Relaxed structures: LuMo on amorphous ZrO2

The learned potential PET-MAD made the oxide and the electrode by melting and quenching. DFT then relaxed the atoms toward forces of 0.1 eV/Å.

A periodic stack of oxide and electrode (Lu27Mo27O84Zr42), relaxed in r2SCAN:
180
Lattice="10.5 0 0 0 10.5 0 0 0 25.3282" pbc="T T T"
Zr 7.499 2.392 0.038
Zr 6.185 8.558 0.178
Zr 3.838 0 0.385
Zr 3.595 3.242 0.387
O 10.368 5.486 0.389
O 3.962 8.461 0.835
O 7.489 4.389 0.851
O 4.158 5.118 0.852
Zr 9.195 6.922 1.011
O 5.904 10.362 1.072
O 9.656 2.878 1.215
O 1.719 3.046 1.154
O 5.936 6.852 1.284
O 1.916 10.473 1.253
O 7.859 8.679 1.56
O 4.104 1.678 1.657
O 10.034 0.275 1.884
O 7.454 1.994 2.044
Zr 3.999 6.788 2.132
O 10.388 7.912 2.391
Zr 7.833 10.49 2.424
Zr 0.755 2.101 2.594
Zr 8.522 3.917 2.656
O 8.653 6.005 2.816
Zr 1.261 9.323 2.84
O 2.569 5.646 3.302
O 2.806 8.143 3.419
O 10.405 3.634 3.521
Zr 4.716 1.45 3.639
O 5.126 6.065 3.658
O 2.847 2.712 3.827
O 6.31 0.169 3.901
O 1.224 0.524 3.909
O 5.571 3.174 4.008
Zr 9.237 7.561 4.121
O 8.812 9.991 4.201
Zr 3.857 4.463 4.375
O 8.151 3.585 4.608
O 7.399 7.846 4.846
O 0.496 8.606 4.751
Zr 1.856 6.809 4.979
O 10.311 6.152 5.115
O 3.856 0.821 5.359
Zr 5.616 7.024 5.502
Zr 0.002 0.042 5.608
O 0.059 2.061 5.683
Zr 10.107 4.054 5.68
O 1.726 4.301 5.731
O 3.672 6.048 5.786
Zr 7.159 9.887 5.777
O 5.269 8.981 5.946
Zr 2.383 2.309 6.03
Zr 6.691 3.242 5.994
O 4.299 3.344 6.145
O 6.261 5.256 6.252
O 2.37 8.153 6.451
O 6.829 1.298 6.623
O 9.023 9.811 6.745
O 1.69 0.407 6.775
Zr 3.541 9.795 6.779
O 8.495 4.021 7.042
Lu 4.309 4.833 7.655
Lu 7.424 5.862 8.044
Mo 5.716 8.42 8.242
Lu 2.255 7.426 8.469
Mo 1.484 4.056 8.572
Lu 9.09 8.933 8.661
Lu 1.481 0.752 8.932
Lu 6.386 0.97 8.852
Lu 8.945 3.232 9.008
Mo 4.074 9.658 9.748
Mo 4.978 6.697 9.909
Mo 6.043 4.254 10.047
Mo 2.866 5.114 10.249
Lu 3.879 2.399 10.408
Mo 6.963 8.915 10.433
Mo 0.824 9.059 10.488
Mo 0.816 2.996 10.563
Lu 0.1 6.087 10.589
Mo 2.704 7.643 11.386
Lu 9.213 0.669 11.488
Lu 7.53 6.32 11.531
Mo 5.866 0.401 11.921
Mo 9.015 3.953 11.894
Mo 6.842 2.677 12.065
Mo 5.029 8.612 12.11
Lu 2.478 0.254 12.212
Lu 4.61 5.162 12.454
Mo 0.05 8.365 12.596
Lu 1.75 3.544 13.119
Mo 1.968 6.321 13.555
Mo 4.765 2.394 13.738
Mo 9.874 5.863 13.71
Lu 7.839 8.732 13.669
Mo 9.502 2.843 13.946
Mo 7.557 1.269 14.316
Mo 2.422 8.666 14.332
Lu 7.11 4.438 14.565
Lu 5.203 10.131 14.749
Lu 0.138 0.392 14.94
Mo 2.905 1.425 14.925
Lu 4.975 7.059 14.872
Mo 0.057 7.981 15.019
Mo 3.761 4.311 15.1
Mo 0.094 4.55 15.651
Mo 8.032 10.14 16.215
Mo 2.885 9.979 16.334
Lu 2.247 6.567 16.605
Lu 8.438 6.896 16.619
Lu 8.604 2.492 16.887
Lu 5.279 1.784 17.053
Lu 2.037 2.857 17.217
Lu 5.261 5.182 17.393
O 6.627 3.512 17.775
Lu 5.355 8.902 17.844
Lu 0.362 9.295 17.946
O 9.11 6.429 18.613
O 1.421 7.229 18.614
O 3.708 2.352 18.773
Zr 0.291 5.279 18.909
O 5.695 0.414 18.967
O 4.042 5.889 19.003
Zr 7.853 10.412 18.989
O 8.326 2.006 19.139
O 6.954 8.402 19.166
O 3.599 9.065 19.207
O 1.175 0.366 19.317
O 1.449 3.376 19.318
Zr 10.378 2.089 19.562
Zr 7.341 3.727 19.717
Zr 3.789 0.549 19.753
O 9.663 9.077 19.906
Zr 3.394 4.111 19.976
Zr 2.917 7.325 20.045
Zr 8.368 7.458 20.183
O 9.454 4.145 20.321
O 5.432 3.674 20.525
O 1.71 5.498 20.56
O 7.245 5.672 20.621
Zr 0.685 9.95 21.156
O 7.746 0.168 21.394
O 2.529 0.417 21.487
O 10.454 1.55 21.536
O 5.005 1.055 21.561
O 3.884 5.893 21.577
O 1.859 8.296 21.587
O 7.618 2.933 21.677
O 4.604 8.439 21.699
O 3.171 3.282 21.915
O 7.165 8.067 21.884
Zr 5.767 6.533 22.001
O 9.322 6.71 22.032
Zr 8.786 4.676 22.264
Zr 6.077 9.926 22.363
Zr 5.629 2.801 22.455
Zr 2.129 5.176 22.651
Zr 8.767 1.213 22.805
O 9.936 9.869 22.908
Zr 2.236 1.679 23.006
O 0.204 4.574 22.956
O 6.691 4.998 23.069
Zr 3.205 8.39 23.296
Zr 8.819 8.151 23.401
O 6.725 1.427 23.546
O 2.372 6.703 23.845
O 8.817 3.248 23.934
O 5.253 7.039 23.944
O 7.322 9.366 23.962
O 4.782 9.664 24.029
O 2.117 9.954 24.076
O 0.578 1.663 24.166
O 2.275 3.8 24.201
O 3.704 1.617 24.361
O 5.541 3.399 24.697
O 7.85 6.872 24.753
O 8.773 0.787 24.928
Zr 0.244 3.705 24.971
Zr 6.074 5.426 25.123
O 10.06 8.403 25.052
Zr 0.162 10.376 25.191

A periodic stack of oxide and electrode (Lu27Mo27O84Zr42), relaxed in r2SCAN:
180
Lattice="10.5 0 0 0 10.5 0 0 0 25.2012" pbc="T T T"
O 4.116 3.042 0.136
O 9.333 3.829 0.171
Zr 1.474 5.529 0.168
Zr 6.762 6.307 0.198
O 0.67 0.82 0.343
Zr 7.987 2.223 0.273
Zr 2.185 2.192 0.734
O 6.072 1.504 0.92
O 4.923 6.441 0.854
O 8.534 0.403 0.952
O 6.919 4.145 1.113
O 6.872 8.496 1.117
O 2.36 7.092 1.353
O 0.059 6.048 1.52
O 2.017 4.085 1.56
O 3.628 1.012 1.734
O 8.111 6.337 1.69
Zr 5.235 3.41 1.767
O 9.574 8.796 1.825
Zr 5.489 10.191 1.892
O 4.136 8.721 2.125
Zr 9.117 4.612 2.18
Zr 10.155 0.426 2.269
O 8.869 2.448 2.298
O 1.246 1.743 2.649
Zr 0.67 7.571 2.735
Zr 4.095 6.808 2.93
O 1.272 9.571 2.919
O 4.187 4.702 3.027
Zr 7.849 7.919 3.073
O 7.011 9.853 3.282
O 6.15 2.487 3.393
O 6.161 6.796 3.411
Zr 2.659 0.48 3.527
O 0.136 4.321 3.561
Zr 2.111 4.19 3.676
O 2.115 6.409 3.854
O 9.586 7.186 3.965
O 4.641 0.084 4.134
O 3.223 2.496 4.096
O 8.175 4.335 4.056
O 9.431 0.645 4.164
Zr 8.15 2.315 4.254
O 4.265 7.183 4.981
Zr 4.973 2.67 5.067
Zr 6.274 9.99 5.246
O 7.295 8.194 5.343
O 1.728 0.371 5.383
Lu 9.875 4.83 5.537
Zr 6.146 6.289 5.493
O 6.719 1.449 5.715
O 1.842 4.45 5.715
O 5.44 4.418 5.816
O 9.435 2.662 5.923
Zr 10.364 0.753 6.236
Zr 2.59 6.613 6.215
O 8.055 5.891 6.376
O 0.332 6.692 6.446
O 4.023 1.93 6.691
Zr 9.049 7.722 6.843
O 9.092 9.775 6.793
O 5.14 9.93 6.886
Zr 3.016 0.092 7.01
O 2.755 8.499 7.06
Lu 2.408 3.376 7.595
Mo 4.628 5.234 7.906
Lu 5.785 1.425 8.082
Mo 9.56 2.695 8.207
Lu 4.92 8.203 8.256
Lu 7.72 5.174 8.446
Mo 0.518 5.825 8.423
Mo 1.139 1.187 9.037
Lu 1.651 8.591 8.99
Lu 8.962 10.214 9.058
Mo 2.983 5.823 9.545
Mo 5.358 3.888 9.839
Mo 9.613 7.178 9.768
Mo 3.488 0.41 9.934
Mo 7.778 2.369 10.041
Mo 10.457 4.013 10.032
Mo 7.349 7.977 10.12
Mo 5.455 6.347 10.508
Mo 5.962 10.218 10.592
Lu 2.531 3.019 11.025
Mo 9.832 1.806 11.131
Mo 5.537 2.092 11.404
Lu 3.75 8.231 11.607
Lu 8.028 5.199 11.677
Lu 1.223 10.314 11.719
Lu 1.134 6.21 11.812
Mo 8.103 0.016 12.172
Mo 9.495 8.446 12.177
Lu 4.674 4.832 12.7
Lu 6.626 7.98 13.173
Lu 4.769 0.157 13.307
Lu 10.384 3.568 13.337
Lu 7.421 2.47 13.875
Mo 10.034 0.553 14.045
Lu 2.409 2.092 14.548
Mo 7.36 5.574 14.474
Mo 9.827 6.045 14.488
Lu 1.564 8.431 14.506
Mo 9.159 8.432 14.547
Mo 2.342 5.364 14.579
Mo 4.228 7.097 14.617
Lu 5.11 4.276 15.693
Mo 4.851 1.314 15.813
Mo 10.141 2.021 15.767
Mo 4.243 9.319 15.881
Lu 7.424 10.329 15.855
Mo 0.827 4.416 16
Lu 8.307 4.151 16.801
Lu 6.249 7.189 16.905
Lu 2.799 6.556 17.319
Lu 9.826 7.038 17.257
Lu 1.48 10.434 17.285
Lu 2.939 3.101 17.833
O 7.647 0.173 17.995
Zr 6.049 1.583 18.095
O 7.646 2.885 18.403
O 8.156 7.953 18.444
O 1.812 1.539 18.574
O 4.783 7.003 18.573
O 9.121 5.244 18.669
Zr 4.192 9.025 18.728
O 0.866 7.078 18.89
O 2.901 5.042 19.064
O 0.125 10.076 19.085
O 4.731 2.964 19.259
O 5.087 0.195 19.415
Zr 5.027 5.079 19.351
Zr 8.591 9.837 19.537
Zr 0.881 5.186 19.722
O 0.117 3.323 19.832
Zr 8.565 3.461 20.032
Zr 8.101 6.635 20.057
Zr 1.3 8.646 20.241
Zr 0.789 1.388 20.321
O 6.956 4.843 20.407
O 9.133 1.318 20.54
O 3.307 8.084 20.553
O 9.471 8.241 20.785
Zr 4.675 1.464 20.903
O 2.727 1.974 20.977
O 6.599 2.257 21.015
O 9.624 5.66 21.193
O 6.684 7.494 21.163
O 7.42 10.038 21.186
O 4.645 5.294 21.479
O 1.973 4.897 21.609
O 1.101 10.25 21.608
O 1.288 7.435 21.979
Zr 3.29 6.7 22.107
O 8.41 3.473 22.151
Zr 7.861 1.22 22.329
O 0.663 2.356 22.326
Zr 6.235 4.074 22.299
O 5.139 0.195 22.453
O 4.535 2.847 22.609
Zr 2.525 3.239 22.578
Zr 9.935 7.253 22.632
Zr 6.356 8.809 22.599
O 4.697 7.812 23.263
Zr 9.992 3.685 23.426
Zr 1.109 10.499 23.684
O 6.682 2.344 23.758
O 6.681 5.185 23.777
O 10.078 8.995 23.829
O 7.417 10.23 23.784
O 9.221 1.72 23.855
O 10.412 5.743 23.893
O 7.746 7.611 23.89
O 2.769 1.323 23.971
O 2.822 6.324 24.085
Zr 4.89 1.284 24.279
O 1.474 3.65 24.35
O 2.248 9.106 24.335
O 4.877 9.873 25.096
Zr 3.701 8.086 25.165
Zr 8.498 9.138 25.159

A periodic stack of oxide and electrode (Lu27Mo27O84Zr42), relaxed in r2SCAN:
180
Lattice="10.5 0 0 0 10.5 0 0 0 25.1978" pbc="T T T"
O 4.738 2.659 0.106
Zr 7.294 5.84 0.324
Zr 9.149 9.106 0.385
O 2.771 0.443 0.46
Zr 10.138 4.164 0.489
Zr 3.872 7.578 0.514
O 5.148 9.226 0.556
O 8.736 2.544 0.839
O 1.35 2.772 0.827
O 5.463 6.395 1.125
O 7.69 7.805 1.146
O 2.137 8.348 1.11
Zr 6.643 2.51 1.232
O 0.204 0.066 1.253
O 1.088 5.245 1.275
O 10.119 7.943 1.786
O 3.483 4.054 1.884
O 6.67 4.439 1.947
O 8.871 5.4 1.878
O 8.139 10.258 1.896
O 5.461 0.998 1.965
Zr 6.241 9.544 2.274
Zr 2.169 10.213 2.341
Zr 1.289 6.836 2.414
O 3.446 6.844 2.598
Zr 9.501 1.198 2.747
Zr 4.851 5.215 2.787
Zr 1.86 3.177 2.87
O 10.152 3.283 2.991
Zr 8.604 7.227 3.073
O 4.122 9.559 3.125
O 7.606 2.227 3.161
O 1.075 1.154 3.493
Zr 8.317 4.078 3.503
O 6.467 7.927 3.503
O 5.278 3.418 3.836
O 1.878 4.982 3.839
O 1.708 8.649 3.777
Zr 4.565 1.28 3.963
O 10.452 6.579 3.986
O 6.337 10.482 4.33
O 7.811 5.79 4.43
Zr 3.641 7.925 4.418
O 9.156 0.799 4.621
O 2.986 2.715 4.65
O 4.573 5.908 4.698
O 8.85 8.536 4.665
O 3.409 0.281 5.426
Zr 0.27 8.19 5.448
Zr 6.875 8.648 5.409
Zr 7.548 1.4 5.641
O 8.347 3.462 5.645
Zr 1.667 1.33 5.675
Zr 4.505 3.94 5.7
Zr 1.184 5.202 5.67
O 2.183 7.163 5.774
O 0.695 10.084 5.989
O 5.509 2.037 6.075
O 4.804 8.415 6.063
O 0.851 3.262 6.393
O 10.1 6.226 6.528
Zr 7.84 5.344 6.67
O 2.933 4.874 6.759
O 7.463 7.346 6.803
O 6.963 10.126 6.861
O 5.881 4.768 7.067
Lu 4.686 10.479 7.154
Lu 3.521 6.875 7.596
Lu 9.603 2.892 7.745
Lu 10.444 10.201 8
Lu 5.865 2.827 8.388
Lu 2.319 3.409 8.389
Mo 7.742 0.748 8.722
Lu 10.207 6.712 8.659
Lu 7.188 8.394 8.672
Mo 6.109 5.63 9.225
Mo 1.792 8.664 9.582
Mo 3.246 0.297 9.803
Mo 8.51 4.642 9.796
Mo 0.953 1.255 10.137
Mo 1.956 6.176 10.222
Mo 5.795 0.36 10.269
Mo 4.176 5.126 10.377
Mo 8.889 2.088 10.61
Lu 4.53 8.096 10.59
Mo 0.336 4.095 10.698
Lu 9.458 9.483 10.89
Mo 7.907 6.708 11.082
Lu 6.076 3.257 11.61
Lu 2.795 2.73 11.713
Mo 0.01 6.703 11.921
Mo 6.839 9.172 12.188
Lu 1.912 9.345 12.445
Mo 5.957 6.056 12.516
Mo 7.742 1.114 12.712
Mo 0.062 1.556 12.709
Lu 8.673 4.28 12.922
Lu 3.094 5.909 12.982
Lu 4.6 0.485 13.162
Mo 5.245 8.07 13.727
Mo 9.701 9.884 13.697
Lu 8.223 7.371 14.05
Lu 0.943 4.236 14.306
Mo 0.51 7.46 14.291
Mo 1.766 1.121 14.522
Mo 3.705 3.056 14.525
Mo 6.755 2.689 14.69
Mo 9.366 2.012 15.001
Mo 2.944 7.681 15.018
Mo 5.936 5.027 15.159
Lu 7.006 10.305 15.222
Mo 3.54 5.097 15.968
Lu 8.757 4.866 16.229
Lu 3.506 10 16.533
Lu 5.693 7.567 16.59
Lu 10.479 9.681 16.605
Lu 1.223 2.353 17.048
Lu 4.74 2.474 17.089
Lu 1.316 6.511 17.235
Lu 8.066 1.777 17.554
O 0.12 8.11 18.129
O 8.259 5.285 18.263
Zr 6.204 5.041 18.399
O 6.331 2.955 18.569
O 4.208 9.282 18.562
O 3.045 2.513 18.741
O 6.018 7.333 18.77
O 0.567 4.722 18.852
Zr 2.686 4.454 19.17
O 2.262 6.828 19.307
O 7.785 0.529 19.401
Zr 3.282 0.538 19.534
Zr 6.235 9.647 19.478
O 4.502 5.224 19.561
O 8.895 2.77 19.667
Zr 4.209 7.314 19.715
Zr 9.343 4.831 19.909
O 5.293 0.918 20.033
Zr 0.666 8.075 20.027
Zr 9.965 0.984 20.06
O 2.128 9.489 20.393
Zr 6.952 2.256 20.464
O 7.074 4.531 20.668
O 1.032 1.94 20.759
O 9.97 9.582 20.808
O 9.804 6.726 20.862
O 4.652 8.878 21.011
O 2.313 4.654 21.265
O 7.207 8.894 21.261
O 4.87 6.473 21.71
O 8.528 1.131 21.888
O 9.872 4.41 21.89
O 1.645 7.423 22.133
Zr 1.119 3.325 22.253
Zr 2.822 9.402 22.335
O 6.576 2.683 22.398
Zr 8.761 9.6 22.495
Zr 6.128 4.732 22.567
Zr 5.828 8.336 22.745
Zr 3.124 6.019 22.808
Zr 10.341 6.305 22.873
O 4.292 4.317 23.183
O 1.385 10.346 23.212
O 4.58 10.279 23.159
O 2.312 2.404 23.645
O 1.304 5.028 23.623
O 6.605 6.481 23.631
O 3.814 7.929 23.599
Zr 8.156 2.117 23.746
O 9.762 8.156 23.68
O 7.306 9.144 23.844
O 10.213 2.74 23.913
O 9.359 0.28 24.237
O 7.147 3.989 24.467
O 9.282 5.604 24.51
Zr 0.904 1.073 24.694
O 6.766 1.175 24.835
Zr 4.683 0.619 24.937
O 3.278 5.835 24.883
Zr 3.116 3.776 25.02
